Relaxed point defects in Ba6ZrO8 (Fm-3m)

Each is one defect in a periodic cell, named by the atoms that it adds and removes. Nearby atoms may have rearranged, and its site needn't be the most stable one. Unless it was free, the lattice is the bulk crystal's, which may come from another functional.

One interstitial S atom (Ba24O32SZr4, charge -2), loosely relaxed in r2SCAN:
61
Lattice="0 10.7747 0 -10.7747 0 0 0 0 10.7747" pbc="T T T"
Ba -2.713 8.063 0.005
O -5.398 5.377 1.995
O -0.014 10.755 2.141
O -8.107 2.67 2.668
O -2.706 2.68 2.679
Ba -0.018 2.697 2.693
Ba -0.012 8.038 2.697
O -8.096 8.071 2.674
O -2.704 8.074 2.683
Ba -8.073 10.76 2.692
Ba -2.731 10.768 2.697
Ba -5.406 2.789 2.778
Ba -7.983 5.371 2.785
Ba -2.82 5.381 2.779
Ba -5.397 7.949 2.786
O -0.053 5.368 3.201
O -5.403 10.719 3.202
S -5.558 5.215 5.19
O -5.398 2.006 5.373
Ba -7.981 2.79 5.37
Ba -2.826 2.786 5.383
O -0.055 3.201 5.367
O -8.77 5.38 5.373
O -2.127 5.403 5.406
Zr -0.044 5.375 5.373
O -0.02 7.565 5.375
Ba -7.991 7.956 5.376
Ba -2.758 8.01 5.387
O -5.371 8.65 5.41
O -7.576 10.721 5.366
Zr -5.401 10.734 5.372
O -3.211 10.751 5.374
O -0.018 5.377 7.56
O -5.397 10.752 7.561
Ba -5.392 2.777 7.947
Ba -7.989 5.385 7.946
Ba -0.007 2.7 8.035
Ba -2.751 5.392 8.021
Ba -5.388 8.021 8.024
Ba -8.075 10.77 8.04
Ba -2.709 0.009 8.054
O -8.094 2.682 8.069
O -2.701 2.688 8.074
Ba -10.771 8.06 8.061
O -8.09 8.076 8.069
O -2.693 8.085 8.079
O -5.368 5.402 8.64
O -0.007 10.766 8.598
O -5.404 3.202 10.711
O -7.574 5.371 10.709
Zr -5.4 5.376 10.725
O -3.211 5.377 10.749
O -0.015 2.15 10.751
Ba -8.079 2.702 10.761
Ba -2.729 2.694 10.77
O -5.398 7.564 10.75
Ba -8.078 8.039 10.762
O -0.009 8.602 10.764
O -8.627 10.759 10.755
O -2.175 10.765 10.759
Zr -0.01 10.767 10.761

One interstitial S atom (Ba24O32SZr4), loosely relaxed in r2SCAN:
61
Lattice="0 10.7747 0 -10.7747 0 0 0 0 10.7747" pbc="T T T"
Ba -8.181 2.815 0.03
Ba -2.52 2.815 0.031
O -5.352 3.211 0.007
O -5.351 7.534 0.006
Ba -8.181 7.931 0.029
Ba -2.524 7.931 0.03
O -8.581 10.763 0.006
O -2.13 10.76 0.006
S -10.742 5.367 1.438
O -5.352 5.374 2.152
O -10.74 10.759 2.151
Ba -5.354 2.634 2.622
Ba -5.353 8.116 2.624
Ba -7.999 10.763 2.621
Ba -2.707 10.761 2.625
O -8.046 2.679 2.725
O -2.662 2.679 2.726
O -8.046 8.07 2.724
O -2.662 8.069 2.725
Ba -10.74 2.55 2.769
Ba -7.92 5.374 2.765
Ba -2.785 5.374 2.767
Ba -10.74 8.19 2.763
O -10.736 5.372 3.153
O -5.353 10.761 3.226
O -5.353 2.144 5.388
Ba -8.01 2.645 5.403
Ba -2.695 2.646 5.404
O -10.741 3.239 5.396
O -8.607 5.374 5.393
O -2.104 5.374 5.396
O -10.741 7.51 5.393
Ba -8.013 8.103 5.403
Ba -2.694 8.102 5.403
O -5.354 8.603 5.391
O -7.512 10.761 5.389
Zr -5.353 10.76 5.399
O -3.196 10.762 5.39
Zr -10.743 5.374 5.515
O -10.74 5.375 7.539
O -5.351 10.76 7.55
Ba -10.74 2.62 8.042
Ba -7.986 5.375 8.039
Ba -2.72 5.375 8.045
Ba -10.74 8.128 8.043
O -8.05 2.685 8.1
O -2.655 2.686 8.101
O -8.051 8.065 8.1
O -2.656 8.066 8.101
Ba -5.351 2.64 8.171
Ba -5.353 8.104 8.168
Ba -8.007 10.762 8.17
Ba -2.697 10.764 8.17
O -5.352 5.373 8.579
O -10.74 10.761 8.579
O -10.74 2.103 10.718
O -7.468 5.374 10.716
Zr -5.353 5.372 10.746
O -3.237 5.373 10.72
O -10.74 8.646 10.718
Zr -10.743 10.762 10.746

One interstitial S atom (Ba24O32SZr4, charge +2), relaxed in r2SCAN:
61
Lattice="0 10.7747 0 -10.7747 0 0 0 0 10.7747" pbc="T T T"
O -7.441 5.397 0.121
O -3.365 5.394 0.112
O -0.015 10.75 2.124
Ba -5.398 2.422 2.423
O -8.062 2.676 2.643
O -2.734 2.671 2.641
Ba -0.01 2.679 2.646
Ba -0.01 8.022 2.592
Ba -8.157 10.756 2.635
Ba -2.643 10.754 2.644
O -8.059 8.054 2.681
Ba -5.395 8.06 2.703
O -2.736 8.054 2.675
Ba -8.105 5.358 2.789
Ba -2.685 5.357 2.774
O -0.008 5.361 3.178
O -5.403 10.666 3.207
O -5.387 5.001 3.701
O -5.405 2.844 5.183
S -5.405 4.489 5.238
O -7.482 0.094 5.344
O -3.331 0.095 5.342
Ba -8.17 2.709 5.336
Ba -2.64 2.716 5.337
O -0.015 3.247 5.334
O -0.022 7.594 5.342
Zr -5.405 10.547 5.346
Zr -0.011 5.421 5.356
O -8.692 5.49 5.359
O -2.107 5.486 5.353
Ba -2.594 8.143 5.358
Ba -8.227 8.152 5.366
O -5.409 8.575 5.381
O -5.405 0.009 7.447
O -0.018 5.373 7.514
Ba -8.095 5.386 7.89
Ba -2.717 5.382 7.89
O -8.071 2.699 8.036
O -2.726 2.697 8.038
Ba -0.013 2.693 8.028
Ba -8.137 0.005 8.082
Ba -2.671 0.003 8.064
Ba -5.398 2.586 8.142
Ba -0.013 8.047 8.114
O -8.073 8.07 8.062
Ba -5.4 8.145 8.076
O -2.726 8.068 8.058
O -5.406 5.394 8.506
O -0.016 10.764 8.584
Zr -5.403 5.39 10.464
O -8.63 0.021 10.746
O -2.18 0.019 10.742
O -0.018 2.163 10.728
Ba -8.194 2.776 10.728
Ba -2.613 2.769 10.726
O -5.402 3.268 10.693
O -0.019 8.617 10.74
Zr -0.017 10.771 10.737
O -5.405 7.489 10.766
Ba -8.101 8.048 10.759
Ba -2.713 8.052 10.754

One interstitial S atom (Ba24O32SZr4, charge +4), loosely relaxed in r2SCAN:
61
Lattice="0 10.7747 0 -10.7747 0 0 0 0 10.7747" pbc="T T T"
O -7.516 5.345 0.002
O -3.354 5.348 0.027
O -5.427 7.415 0.033
O -0.027 10.745 2.122
Ba -5.412 2.556 2.56
Ba -0.033 2.626 2.616
Ba -8.209 5.362 2.559
Ba -2.658 5.359 2.625
Ba -5.418 8.11 2.624
Ba -0.025 8.081 2.646
Ba -8.143 10.739 2.63
Ba -2.687 10.75 2.634
O -8.071 2.705 2.698
O -2.762 2.695 2.691
O -8.083 8.009 2.691
O -2.744 8.031 2.687
O -10.764 5.342 3.25
O -5.427 10.773 3.252
O -5.433 5.355 3.624
S -5.645 5.142 5.142
O -3.355 0.025 5.337
O -10.767 3.253 5.336
O -5.442 3.616 5.328
O -7.166 5.345 5.344
Zr -0.299 5.354 5.35
O -10.748 7.418 5.342
O -7.52 10.765 5.343
Ba -8.212 2.554 5.357
Ba -2.654 2.625 5.351
O -2.251 5.362 5.357
Ba -8.152 8.108 5.355
Ba -2.686 8.089 5.363
O -5.412 8.511 5.368
Zr -5.417 10.464 5.351
O -5.431 0.03 7.413
O -10.748 5.346 7.415
O -8.082 2.694 8.005
O -2.746 2.691 8.021
O -8.085 8.029 8.024
O -2.737 8.04 8.036
Ba -5.419 2.622 8.112
Ba -0.025 2.651 8.078
Ba -8.155 5.359 8.112
Ba -2.689 5.367 8.081
Ba -5.411 8.098 8.103
Ba -0.027 8.072 8.069
Ba -8.138 10.747 8.082
Ba -2.703 10.746 8.064
O -5.415 5.365 8.517
O -0.033 10.751 8.581
Zr -5.415 5.355 10.468
O -0.029 2.143 10.734
Ba -8.148 2.632 10.735
Ba -2.688 2.652 10.743
Ba -8.132 8.083 10.742
Ba -2.697 8.072 10.743
O -0.029 8.592 10.744
O -8.642 10.748 10.744
Zr -0.041 10.746 10.732
O -2.195 10.75 10.734
O -5.428 3.254 10.772

One interstitial S atom (Ba24O32SZr4, charge -1, atomic moments summing to 0.7 μB), loosely relaxed in r2SCAN:
61
Lattice="0 10.7747 0 -10.7747 0 0 0 0 10.7747" pbc="T T T"
O -5.396 5.453 2.079
O -0.009 10.77 2.132
Ba -5.398 8.116 2.641
Ba -8.122 10.771 2.638
Ba -2.671 10.771 2.649
O -8.1 2.674 2.67
Ba -5.401 2.668 2.682
O -2.699 2.678 2.667
Ba -0.01 2.768 2.659
Ba -0.01 7.997 2.653
O -8.093 8.071 2.678
O -2.702 8.071 2.676
Ba -7.935 5.369 2.844
Ba -2.864 5.373 2.83
O -0.01 5.385 3.196
O -5.398 10.758 3.204
O -5.402 2.057 5.367
Ba -8.098 2.659 5.367
Ba -2.714 2.675 5.363
O -0.017 3.237 5.371
S -5.411 4.527 5.377
Zr -0.011 5.403 5.36
O -8.693 5.46 5.37
O -2.106 5.453 5.365
O -0.022 7.595 5.369
Ba -8.135 8.123 5.372
Ba -2.685 8.111 5.37
O -5.408 8.623 5.366
Zr -5.406 10.716 5.364
O -7.569 10.759 5.371
O -3.241 10.758 5.37
O -0.017 5.383 7.526
O -5.402 10.76 7.526
Ba -7.933 5.369 7.894
Ba -2.87 5.376 7.906
O -8.1 2.674 8.071
Ba -5.405 2.67 8.062
O -2.702 2.676 8.071
Ba -0.01 2.766 8.084
Ba -0.013 7.994 8.09
O -8.094 8.07 8.067
Ba -5.398 8.117 8.092
O -2.704 8.07 8.064
Ba -8.129 10.77 8.106
Ba -2.674 10.766 8.088
O -0.014 10.77 8.595
O -5.402 5.457 8.667
Zr -0.018 0.004 10.75
O -0.019 2.164 10.756
Ba -8.118 2.776 10.757
Ba -2.691 2.76 10.757
O -5.404 3.235 10.76
O -7.572 5.383 10.762
Zr -5.407 5.402 10.761
O -3.239 5.383 10.756
O -5.403 7.595 10.754
Ba -8.124 7.985 10.76
Ba -2.683 8.003 10.756
O -0.016 8.612 10.758
O -8.633 10.769 10.759
O -2.175 10.772 10.754

One interstitial S atom (Ba24O32SZr4, charge +1, atomic moments summing to 0.7 μB), loosely relaxed in r2SCAN:
61
Lattice="0 10.7747 0 -10.7747 0 0 0 0 10.7747" pbc="T T T"
O -5.403 3.295 0.022
O -7.475 5.391 0.023
O -3.338 5.391 0.038
O -5.403 7.452 0.045
O -0.018 10.75 2.113
Ba -5.401 2.54 2.646
O -8.076 2.695 2.637
O -2.729 2.691 2.638
O -8.07 8.054 2.649
Ba -0.015 8.082 2.616
Ba -8.127 10.762 2.632
Ba -2.679 10.76 2.628
Ba -0.016 2.643 2.688
Ba -8.178 5.38 2.704
Ba -2.63 5.372 2.726
O -2.734 8.05 2.651
Ba -5.403 8.109 2.759
O -0.017 5.369 3.13
O -5.402 10.711 3.155
O -5.425 5.166 3.905
O -7.555 0.024 5.327
O -3.245 0.016 5.331
O -5.388 2.11 5.346
Ba -8.031 2.736 5.335
Ba -2.742 2.716 5.335
O -0.001 3.229 5.341
O -8.7 5.445 5.293
O -2.102 5.434 5.301
Zr -0.014 5.391 5.345
O -0.017 7.571 5.344
Ba -8.155 8.119 5.343
Ba -2.652 8.118 5.346
O -5.405 8.634 5.36
Zr -5.402 10.751 5.352
S -5.406 5.108 5.514
O -0.018 5.37 7.498
O -5.403 10.744 7.497
Ba -8.102 5.381 7.891
Ba -2.713 5.377 7.886
Ba -5.401 2.575 8.046
O -8.083 2.693 8.046
O -2.715 2.692 8.047
Ba -0.013 2.681 7.997
Ba -5.4 8.127 7.965
Ba -8.147 10.771 8.028
Ba -2.658 10.765 8.038
Ba -0.014 8.043 8.092
O -8.078 8.063 8.053
O -2.72 8.058 8.054
O -5.407 5.365 8.495
O -0.016 10.754 8.571
Zr -5.404 5.374 10.447
O -8.631 0.008 10.723
O -2.178 0.009 10.723
O -0.014 2.151 10.734
Ba -8.147 2.731 10.726
Ba -2.653 2.742 10.726
Ba -8.064 8.076 10.735
Ba -2.74 8.066 10.734
O -0.015 8.604 10.741
Zr -0.017 10.769 10.719

One interstitial S atom (Ba24O32SZr4, charge +3, atomic moments summing to 0.7 μB), loosely relaxed in r2SCAN:
61
Lattice="0 10.7747 0 -10.7747 0 0 0 0 10.7747" pbc="T T T"
O -7.462 5.346 0.045
O -3.352 5.346 0.051
O -0.016 10.759 2.123
Ba -5.402 2.542 2.537
Ba -0.015 2.643 2.637
Ba -5.401 8.146 2.565
Ba -0.015 8.098 2.635
O -8.039 2.689 2.689
O -2.768 2.688 2.689
Ba -8.226 5.359 2.671
Ba -2.577 5.36 2.672
O -8.059 8.041 2.671
O -2.743 8.041 2.671
Ba -8.142 10.743 2.656
Ba -2.663 10.743 2.659
O -0.016 5.36 3.185
O -5.404 10.764 3.23
O -5.397 5.4 3.658
S -5.397 5.158 5.171
O -7.464 0.045 5.337
O -3.352 0.046 5.339
O -8.658 5.359 5.35
O -0.015 7.507 5.341
O -5.402 8.476 5.324
Zr -5.407 10.438 5.345
Ba -8.23 2.671 5.361
Ba -2.576 2.671 5.361
O -0.017 3.183 5.355
O -5.396 3.644 5.403
O -2.15 5.359 5.353
Zr -0.017 5.366 5.367
Ba -8.166 8.027 5.352
Ba -2.636 8.026 5.352
O -5.402 10.746 7.42
O -0.013 5.351 7.503
O -8.059 2.673 8.04
O -2.741 2.672 8.04
Ba -8.156 5.352 8.001
Ba -2.641 5.352 8.006
O -8.07 8.044 8.042
O -2.729 8.042 8.042
Ba -8.125 10.74 8.047
Ba -2.676 10.74 8.046
Ba -5.4 2.566 8.149
Ba -0.014 2.65 8.088
Ba -5.401 8.081 8.073
Ba -0.014 8.068 8.064
O -5.4 5.329 8.48
O -0.014 10.749 8.581
Zr -5.405 5.349 10.442
O -0.016 2.134 10.748
Ba -8.144 2.674 10.743
Ba -2.662 2.674 10.743
O -5.402 7.426 10.737
Ba -8.124 8.049 10.739
Ba -2.676 8.049 10.74
O -0.014 8.583 10.74
Zr -0.019 10.732 10.728
O -8.63 10.751 10.74
O -2.18 10.752 10.74
O -5.403 3.232 10.762
